Relaxed surfaces of CdSnSb2 (I-42d)

Miller indices refer to the conventional cell with roughly a = 6.5 Å, c = 12.9 Å. A slab's termination, or an adsorbate's site, needn't be the most stable one. Unless it was free, the lattice is the bulk crystal's, which may come from another functional.

A (101) slab (12 Cd, 24 Sb and 12 Sn atoms), relaxed in r2SCAN+rVV10 with the first 26 atoms held:
48
Lattice="7.9306 0 0 -2.548 11.907 0 0 0 31.8636" pbc="T T F"
Sn 3.965 5.378 11.561
Sn -1.274 11.331 11.561
Sb -0.041 1.811 12.3
Sb 2.65 7.765 12.3
Cd 5.239 1.217 13.018
Cd 0 7.17 13.018
Sb 3.924 3.59 13.746
Sb -1.315 9.543 13.746
Cd 1.274 3.009 14.475
Cd 3.965 8.963 14.475
Sb -0.031 5.391 15.192
Sb 2.661 11.345 15.192
Sn 5.239 4.802 15.932
Sn 0 10.755 15.932
Sb 1.243 1.244 16.66
Sb 3.935 7.198 16.66
Sn 6.513 0.641 17.389
Sn 1.274 6.594 17.389
Sb 5.198 3.028 18.128
Sb -0.041 8.981 18.128
Cd 2.548 2.433 18.846
Cd 5.239 8.387 18.846
Sb 1.233 4.807 19.574
Sb 3.924 10.76 19.574
Cd 6.513 4.226 20.303
Cd 1.274 10.179 20.303
Sb 6.7 2.889 7.62
Sb 2.051 7.215 7.958
Cd 7.519 0.399 8.224
Cd -0.508 7.754 8.92
Cd 4.37 2.213 9.028
Sb 2.536 4.553 9.221
Sb 5.514 9.888 9.358
Sn 2.72 9.247 9.929
Sn -0.027 3.593 10.093
Sb 1.405 11.879 10.702
Sb 6.599 5.952 10.873
Sb 2.594 0.628 21.015
Sb 5.175 6.646 21.1
Sn 7.844 0.174 21.748
Sn 2.466 6.038 21.758
Sb 0.868 8.305 22.365
Sn 3.93 2.584 22.5
Sb 7.043 2.773 22.704
Sb 1.722 3.964 23.629
Sn 6.282 7.59 23.647
Cd 3.005 9.465 23.563
Sb 5.481 10.407 24.052

A (101) slab (6 Cd, 12 Sb and 6 Sn atoms), relaxed in r2SCAN+rVV10 with the first 12 atoms held:
24
Lattice="6.5336 0 0 -3.2668 7.2265 0 0 0 31.1351" pbc="T T F"
Sb 1.633 6.443 11.572
Cd 3.267 4.273 12.289
Sb 1.646 2.097 13.018
Cd 0 7.148 13.746
Sb -1.633 4.978 14.464
Sn 0 2.796 15.203
Sb 4.888 0.62 15.932
Sn 3.267 5.671 16.66
Sb 1.633 3.49 17.4
Cd 3.267 1.319 18.117
Sb -1.621 6.37 18.846
Cd 0 4.194 19.574
Sb 2.327 5.862 7.318
Cd 2.818 3.226 8.3
Sb 1.362 0.465 8.441
Sn 0.176 5.811 9.248
Sb -1.517 3.563 10.069
Sn 0.041 1.328 10.819
Sb 4.789 2.09 20.335
Sn 3.264 7.201 20.999
Sb 1.875 4.777 21.612
Sn 3.543 2.75 22.885
Cd -0.073 6.153 22.9
Sb 1.34 0.841 23.352

A (110) slab (6 Cd, 12 Sb and 6 Sn atoms), relaxed in r2SCAN+rVV10:
24
Lattice="7.9306 0 0 -2.548 7.5101 0 0 0 25.9474" pbc="T T F"
Sb 3.936 2.838 6.713
Sb -1.313 6.688 7.089
Sn 3.726 0.322 7.758
Cd 6.277 3.934 7.781
Cd 2.882 3.547 9.252
Sb 2.784 6.399 9.529
Sn -2.517 7.462 9.522
Sb 0.159 2.783 9.581
Sb 4.113 2.776 11.703
Sb -1.173 6.54 11.843
Cd 1.471 7.471 11.82
Sn -1.151 3.709 11.909
Sn 2.814 3.709 14.038
Sb 2.792 6.54 14.105
Cd -2.494 7.471 14.128
Sb 0.148 2.776 14.244
Sb 4.124 2.783 16.367
Sb -1.182 6.399 16.419
Sn 1.448 7.462 16.426
Cd -1.083 3.547 16.696
Sn 7.692 0.322 18.189
Cd 2.311 3.934 18.166
Sb 2.652 6.688 18.859
Sb -0.03 2.838 19.234

A (100) slab (8 Cd, 16 Sb and 8 Sn atoms), relaxed in r2SCAN+rVV10:
32
Lattice="6.5336 0 0 0 12.892 0 0 0 27.4719" pbc="T T F"
Sb 5.246 12.212 7.152
Sb 0.8 1.32 7.321
Sn 3.122 0.248 8.913
Sn 5.96 3.346 8.941
Cd 6.049 10.305 9.016
Cd 3.995 5.457 9.318
Sb 4.99 7.984 10.3
Sb 1.549 4.59 10.412
Sb 1.783 11.129 10.41
Sb 4.727 1.621 10.786
Cd 0.043 12.746 11.925
Sn 0.138 6.428 12.032
Sn 3.386 9.536 12.102
Cd 3.123 3.272 12.336
Sb 1.502 1.501 13.733
Sb 4.908 4.891 13.746
Sb 1.765 7.947 13.739
Sb 4.892 11.337 13.726
Cd 0.144 9.718 15.135
Sn 6.415 3.09 15.37
Sn 3.129 12.874 15.44
Cd 3.224 6.3 15.547
Sb 5.073 8.067 16.686
Sb 1.483 4.683 17.062
Sb 1.718 11.036 17.06
Sb 4.81 1.538 17.172
Cd 5.805 11.903 18.154
Cd 3.751 3.859 18.456
Sn 3.84 9.792 18.531
Sn 0.145 6.694 18.559
Sb 2.467 7.766 20.151
Sb 4.554 5.766 20.32

A (211) slab (8 Cd, 16 Sb and 8 Sn atoms), relaxed in r2SCAN+rVV10 with the first 12 atoms held:
32
Lattice="7.9306 0 0 -0.1433 12.1757 0 0 0 25.4331" pbc="T T F"
Cd 6.513 6.072 10.752
Sb 3.863 6.937 11.097
Cd 5.239 1.721 11.464
Sb 2.589 2.58 11.826
Sn 3.822 9.546 12.177
Sb 1.161 10.418 12.544
Sn 2.548 5.196 12.889
Sb 7.818 6.074 13.24
Cd 1.274 0.845 13.602
Sb 6.554 1.71 13.947
Cd 7.787 8.67 14.314
Sb 5.137 9.528 14.676
Sb 2.641 4.353 7.41
Sn 5.459 4.824 7.496
Sb 0.937 0.106 8.044
Sb 7.434 7.789 8.651
Cd 3.291 11.573 8.762
Cd 1.947 6.574 8.994
Sn 1.316 2.699 9.292
Sb 6.527 3.415 9.681
Sn -0.013 10.24 9.934
Sb 5.314 11.262 10.521
Sn 6.508 4.251 15.12
Sb 3.804 5.318 15.448
Sn 5.237 12.159 15.744
Sb 2.775 0.944 16.044
Cd 3.13 8.09 15.973
Cd 1.991 3.57 16.667
Sb 0.68 8.606 17.125
Sn 0.875 11.33 17.138
Sb 7.381 3.55 17.782
Sb 6.807 0.729 18.134

A (001) slab (8 Cd, 16 Sb and 8 Sn atoms), relaxed in r2SCAN+rVV10:
32
Lattice="6.5336 0 0 0 13.0671 0 0 0 27.272" pbc="T T F"
Sb 4.379 2.34 7.058
Sb 2.154 4.194 7.058
Sn 0 9.8 8.572
Sn 0 3.267 8.756
Cd 3.741 0.529 9.036
Cd 2.793 6.005 9.036
Sb 1.555 8.171 10.321
Sb 4.978 11.429 10.321
Sb 1.536 1.559 10.444
Sb 4.997 4.974 10.444
Cd 3.267 3.267 11.916
Cd 3.267 9.8 11.874
Sn 0.014 6.594 12.12
Sn 6.519 13.006 12.12
Sb 4.9 1.677 13.636
Sb 1.633 4.856 13.636
Sb 4.9 8.312 13.636
Sb 1.633 11.289 13.636
Sn 3.252 6.594 15.152
Sn 3.281 13.006 15.152
Cd 0 3.267 15.356
Cd 0 9.8 15.397
Sb 1.73 1.559 16.828
Sb 4.803 4.974 16.828
Sb 1.711 8.171 16.951
Sb 4.822 11.429 16.951
Cd 6.06 0.529 18.236
Cd 0.474 6.005 18.236
Sn 3.267 3.267 18.516
Sn 3.267 9.8 18.7
Sb 5.421 2.34 20.214
Sb 1.113 4.194 20.214

A (112) slab (6 Cd, 12 Sb and 6 Sn atoms), relaxed in r2SCAN+rVV10 with the first 8 atoms held:
24
Lattice="7.9306 0 0 0 9.2399 0 0 0 22.836" pbc="T T F"
Sb 5.209 4.611 10.945
Sb 1.243 6.939 10.945
Sb 5.198 0.009 10.959
Sb 1.233 2.301 10.959
Cd 2.548 0 11.891
Cd 6.513 2.31 11.891
Sn 2.548 4.62 11.891
Sn 6.513 6.93 11.891
Sb 0.251 0.289 6.915
Sb 4.217 2.02 6.915
Sb 0.467 4.95 8.017
Sb 4.432 6.6 8.017
Cd 5.754 4.028 8.077
Cd 1.789 7.521 8.077
Sn 1.692 2.403 8.184
Sn 5.657 9.147 8.184
Sb 2.216 0.163 14.674
Sb 6.182 2.147 14.674
Sb 2.465 4.55 14.715
Sb 6.431 6.999 14.715
Cd 7.619 4.481 14.952
Cd 3.654 7.069 14.952
Sn 7.627 0.045 16.016
Sn 3.662 2.265 16.016

A (312) slab (12 Cd, 24 Sb and 12 Sn atoms), relaxed in r2SCAN+rVV10 with the first 16 atoms held:
48
Lattice="7.9306 0 0 -2.8347 17.6347 0 0 0 24.7206" pbc="T T F"
Cd 5.239 0.778 11.125
Cd 6.513 5.186 11.125
Sn -0.143 9.595 11.125
Sn 1.131 14.004 11.125
Sb 2.589 1.567 11.621
Sb 3.863 5.985 11.606
Sb 5.127 10.405 11.613
Sb -1.53 14.805 11.628
Sn 2.548 3.976 13.092
Sn 3.822 8.385 13.092
Cd 5.096 12.793 13.092
Cd -1.561 17.202 13.092
Sb 6.554 0.366 13.573
Sb -0.113 4.786 13.581
Sb 1.161 9.186 13.596
Sb 2.446 13.582 13.588
Sn 6.519 7.144 7.085
Sb 4.919 13.199 7.159
Sb 2.514 4.195 7.433
Sb -1.863 17.537 7.44
Sn 5.269 4.515 7.86
Cd 0.63 16.688 8.026
Cd -0.682 12.275 8.097
Sb 4.289 8.445 8.191
Cd 4.203 11.141 8.945
Sn 5.266 15.275 9.047
Sn 1.397 2.208 9.135
Cd 2.55 6.485 9.142
Sb 6.566 2.765 9.601
Sb -0.09 7.176 9.678
Sb 1.383 11.539 9.683
Sb 2.599 15.987 9.735
Sn 6.637 2.767 15.123
Cd 1.391 11.505 15.149
Sn 2.358 15.98 15.102
Cd -0.017 7.076 15.27
Sb -1.237 12.484 15.402
Sb 3.979 3.682 15.521
Sb 5.08 8.044 15.622
Sb -0.361 16.751 15.6
Sn 4.688 10.805 16.276
Cd 2.142 1.758 16.475
Cd 3.074 6.226 16.536
Sn -1.427 14.623 17.305
Sb 3.577 14.922 17.493
Sb -0.019 3.104 17.64
Sb 2.705 12.193 17.62
Sb 0.633 5.924 17.766

A (102) slab (10 Cd, 20 Sb and 10 Sn atoms), relaxed in r2SCAN+rVV10:
40
Lattice="6.5336 0 0 0 18.3563 0 0 0 23.5747" pbc="T T F"
Sb 1.405 9.178 6.84
Sb 1.529 13.881 6.768
Sb 1.684 18.347 7
Sb 1.53 4.442 7.08
Cd 2.817 6.922 7.638
Cd 2.779 11.489 7.607
Sn 2.909 15.965 7.827
Sn 3.017 2.24 7.946
Sn 0.168 9.192 9.332
Sb 5.059 11.507 9.296
Sb 4.988 6.919 9.419
Cd 0.327 13.708 9.353
Sn 0.082 4.622 9.512
Cd 0.188 18.238 9.457
Sb 5.074 15.957 9.593
Sb 5.126 2.213 9.712
Sn 3.471 11.476 11.639
Cd 3.311 6.921 11.669
Sb 1.724 9.232 11.735
Sb 1.766 4.558 11.787
Sb 1.766 13.736 11.787
Sb 1.724 18.24 11.84
Cd 3.311 2.195 11.906
Sn 3.471 15.997 11.936
Sb 5.126 6.903 13.863
Sb 5.074 11.516 13.982
Sn 0.082 4.494 14.063
Cd 0.188 9.235 14.118
Sb 4.988 2.197 14.155
Cd 0.327 13.765 14.222
Sn 0.168 18.28 14.242
Sb 5.059 15.965 14.279
Sn 3.017 6.876 15.628
Sn 2.909 11.508 15.748
Cd 2.817 2.194 15.937
Cd 2.779 15.983 15.968
Sb 1.53 4.674 16.494
Sb 1.684 9.125 16.575
Sb 1.405 18.294 16.735
Sb 1.529 13.592 16.806

A (213) slab (10 Cd, 20 Sb and 10 Sn atoms), relaxed in r2SCAN+rVV10 with the first 14 atoms held:
40
Lattice="7.9306 0 0 2.6913 14.3595 0 0 0 26.1547" pbc="T T F"
Sn 5.239 7.936 11.112
Sb 7.89 12.648 11.423
Sn 9.205 10.166 11.716
Sb 1.233 0.501 12.023
Cd 5.239 12.396 12.32
Sb 5.209 2.734 12.613
Cd 6.513 0.266 12.924
Sb 1.243 4.981 13.221
Sn 2.548 2.495 13.528
Sb 5.198 7.206 13.839
Sn 6.513 4.725 14.132
Sb 9.164 9.419 14.439
Cd 2.548 6.954 14.736
Sb 5.209 11.652 15.029
Sb 6.704 11.912 6.797
Sb 10.531 13.997 7.601
Sb 3.981 1.694 8.274
Cd 7.394 9.848 8.344
Cd 4.348 11.924 8.332
Sn 7.964 13.572 8.734
Sb 4.256 6.271 9.123
Sn 1.381 1.347 9.316
Cd 5.032 3.707 9.947
Sb 7.921 3.72 9.907
Cd 1.842 5.739 10.305
Sb 7.969 8.056 10.319
Sb 3.93 10.456 10.74
Cd 6.52 9.182 15.375
Sb 8.884 13.856 15.635
Sn 2.494 11.479 15.891
Sb 2.565 1.487 16.211
Cd 7.756 1.594 16.563
Sb 6.535 4.176 16.937
Cd 3.768 3.802 17.009
Sn 6.424 13.299 17.092
Sb 2.577 6.222 17.593
Sn 7.783 6.672 17.644
Sn 4.039 8.599 17.757
Sb 7.266 9.332 18.25
Sb 1.981 10.404 18.529

A (103) slab (6 Cd, 12 Sb and 6 Sn atoms), relaxed in r2SCAN+rVV10 with the first 10 atoms held:
24
Lattice="6.5336 0 0 -3.2668 11.7302 0 0 0 24.709" pbc="T T F"
Sb -1.633 9.324 10.338
Sn 0 11.585 10.78
Sb 1.621 2.105 11.229
Sn 3.267 4.355 11.678
Sb 1.633 6.616 12.12
Cd 3.267 8.855 12.575
Sb 1.646 11.106 13.024
Cd 0 1.626 13.473
Sb 4.9 3.866 13.929
Sn 0 6.126 14.371
Sb 1.428 7.577 7.361
Sn 2.124 4.948 8.132
Sb 4.58 0.261 8.27
Sn 2.808 9.641 8.579
Sb 4.758 4.881 9.328
Cd -0.448 2.36 9.356
Cd -0.001 7.05 9.832
Sb -1.592 8.406 14.787
Sn -0.067 10.789 15.273
Cd 2.947 4.424 15.762
Sb 1.05 0.836 15.997
Cd 2.62 8.268 16.438
Sb 1.096 5.943 16.968
Sb 2.168 10.955 17.128

A (114) slab (8 Cd, 16 Sb and 8 Sn atoms), relaxed in r2SCAN+rVV10 with the first 16 atoms held:
32
Lattice="9.2399 0 0 4.6199 11.2661 0 0 0 23.6417" pbc="T T F"
Cd 0 0 9.838
Sn 4.62 0 9.838
Sb 4.629 2.824 9.833
Sb 9.231 2.809 9.843
Sn 2.31 3.739 11.16
Cd 6.93 3.739 11.16
Sb 6.939 6.548 11.165
Sb 11.541 6.562 11.155
Sn 4.62 7.477 12.482
Cd 9.24 7.477 12.482
Sb 4.629 10.301 12.477
Sb 9.231 10.286 12.487
Sb 2.319 2.759 13.808
Sb 6.921 2.773 13.798
Cd 6.93 11.216 13.803
Sn 11.55 11.216 13.803
Sb 4.673 7.14 6.843
Sb 9.142 6.998 7.155
Sn 10.232 4.571 7.813
Cd 3.943 4.712 7.873
Sb 6.94 10.555 8.326
Sb 11.532 10.579 8.299
Cd 11.648 7.771 8.531
Sn 6.782 7.744 8.602
Cd 4.622 4.013 14.664
Sb 9.507 6.115 14.998
Sb 4.762 6.749 15.261
Sn 9.23 3.272 15.496
Sn 7.402 7.747 15.724
Cd 11.473 7.943 15.843
Sb 7.902 10.363 16.43
Sb 10.768 10.524 16.5

A (111) slab (10 Cd, 20 Sb and 10 Sn atoms), relaxed in r2SCAN+rVV10 with the first 16 atoms held:
40
Lattice="9.2399 0 0 -4.6199 13.6948 0 0 0 24.7174" pbc="T T F"
Sb 2.301 6.113 10.452
Sb 6.939 6.107 10.468
Cd 0 7.627 11.004
Sn 4.62 7.627 11.004
Sb 4.629 2.299 11.539
Sb -0.009 2.293 11.556
Sn 2.31 3.813 12.091
Cd 6.93 3.813 12.091
Sb -2.319 12.181 12.626
Sb 2.319 12.175 12.643
Cd 0 0 13.178
Sn 4.62 0 13.178
Sb 0.009 8.367 13.714
Sb 4.611 8.361 13.73
Sn -2.31 9.881 14.266
Cd 2.31 9.881 14.266
Sb 4.936 3.747 6.719
Sb 0.27 3.545 7.091
Sb 3.224 13.317 7.987
Cd 5.736 1.433 8.124
Cd 2.685 4.588 8.143
Sn 7.1 4.594 8.117
Sn 0.602 1.423 8.971
Sb 0.345 9.755 9.078
Sb 4.836 9.837 9.257
Sb 3.368 0.506 9.444
Sn 2.524 11.349 9.943
Cd -1.876 11.105 10.076
Sb 2.207 4.616 14.831
Cd 4.735 5.803 14.816
Sb 7.046 4.316 14.85
Sn -0.12 6.176 15.581
Cd 2.267 1.994 15.823
Sb -0.195 0.736 15.923
Sb 4.707 0.688 15.915
Cd 0.035 11.713 16.766
Sn 4.46 11.793 16.802
Sn 6.853 2.334 16.966
Sb 2.324 10.13 17.147
Sb -2.408 10.271 17.054
